Relaxed point defects in TiNi (Cmcm)

Each is one defect in a periodic cell, named by the atoms that it adds and removes. Nearby atoms may have rearranged, and its site needn't be the most stable one. Unless it was free, the lattice is the bulk crystal's, which may come from another functional.

One Ti vacancy (Ni24Ti23), relaxed in r2SCAN:
47
Lattice="1.4518 -4.6855 7.9496 1.4518 -4.6855 -7.9496 7.259 4.6855 3.9748" pbc="T T T"
Ti 2.882 -3.375 -5.098
Ti 4.29 -1.366 -3.053
Ti 2.895 -6.046 -3.005
Ni 1.42 -3.898 -3.009
Ni 4.313 -3.909 -3.004
Ti 7.218 -1.313 -2.973
Ti 7.268 1.318 -1.154
Ti 2.893 -3.3 -1.064
Ni 4.219 -5.496 -0.989
Ti 5.788 -3.397 -0.952
Ni 2.902 -0.796 -0.986
Ni 5.771 -0.83 -1.011
Ni 8.7 -0.769 -1.041
Ni 2.867 -6.193 0.99
Ti 5.69 -6.007 0.997
Ni 1.558 -3.909 0.994
Ni 4.176 -3.926 0.99
Ni 7.334 -3.894 1.015
Ti 4.365 -1.378 0.993
Ti 1.444 -1.327 0.991
Ti 7.281 -1.348 1.018
Ni 3.003 0.786 0.998
Ni 5.868 0.777 0.97
Ti 5.766 -3.399 2.923
Ni 4.181 -5.499 2.97
Ni 7.235 -5.496 2.967
Ti 2.872 -3.302 3.047
Ni 2.923 -0.798 2.978
Ni 5.814 -0.823 2.992
Ni 8.804 -0.802 2.987
Ti 4.372 1.321 2.984
Ti 7.266 1.283 3.036
Ni 7.218 3.908 3.027
Ti 8.693 -3.36 3.123
Ti 2.851 -6.042 4.999
Ni 1.418 -3.902 4.998
Ni 4.285 -3.904 4.991
Ni 7.105 -3.908 4.953
Ti 4.354 -1.365 5.023
Ti 7.334 -1.34 4.964
Ni 5.775 0.776 4.982
Ni 8.774 -0.808 6.95
Ti 7.246 1.296 6.91
Ti 5.8 -3.359 6.964
Ni 5.808 -0.804 6.972
Ti 2.854 -3.373 7.099
Ti 7.223 -1.377 8.917

One Ni vacancy (Ni23Ti24), relaxed in r2SCAN:
47
Lattice="1.4518 -4.6855 7.9496 1.4518 -4.6855 -7.9496 7.259 4.6855 3.9748" pbc="T T T"
Ti 2.918 -3.394 -5.008
Ti 2.903 -6.05 -2.953
Ni 1.444 -3.899 -2.976
Ni 4.315 -3.901 -2.988
Ti 4.353 -1.35 -2.996
Ti 7.277 -1.27 -2.976
Ni 4.342 -5.5 -0.991
Ti 5.809 -3.351 -1.002
Ti 2.9 -3.338 -0.994
Ni 2.915 -0.804 -0.991
Ni 5.795 -0.803 -1.002
Ni 8.717 -0.77 -0.996
Ti 7.25 1.291 -1.033
Ti 2.907 -5.963 0.991
Ti 5.815 -6.02 0.989
Ni 1.467 -3.873 0.995
Ni 4.351 -3.897 0.991
Ni 7.297 -3.881 1.004
Ti 1.441 -1.274 0.994
Ti 4.359 -1.342 0.999
Ti 7.258 -1.339 1.011
Ni 2.981 0.797 0.998
Ni 5.832 0.8 0.984
Ni 4.344 -5.501 2.973
Ni 7.264 -5.483 2.984
Ti 5.805 -3.354 2.967
Ti 8.704 -3.39 3.02
Ti 2.9 -3.34 2.986
Ni 2.909 -0.804 2.984
Ni 5.801 -0.789 2.986
Ni 8.72 -0.815 2.993
Ti 4.363 1.341 3.008
Ti 7.261 1.335 3.003
Ni 7.265 3.912 2.985
Ti 2.906 -6.047 4.942
Ni 1.458 -3.902 4.965
Ni 4.333 -3.896 4.976
Ni 7.187 -3.888 4.964
Ti 4.356 -1.339 4.983
Ti 7.257 -1.33 4.965
Ni 5.808 0.822 4.974
Ni 8.726 -0.819 6.943
Ti 7.264 1.335 6.937
Ti 2.917 -3.398 6.992
Ti 5.81 -3.344 6.952
Ni 5.815 -0.782 6.957
Ti 7.261 -1.348 8.925
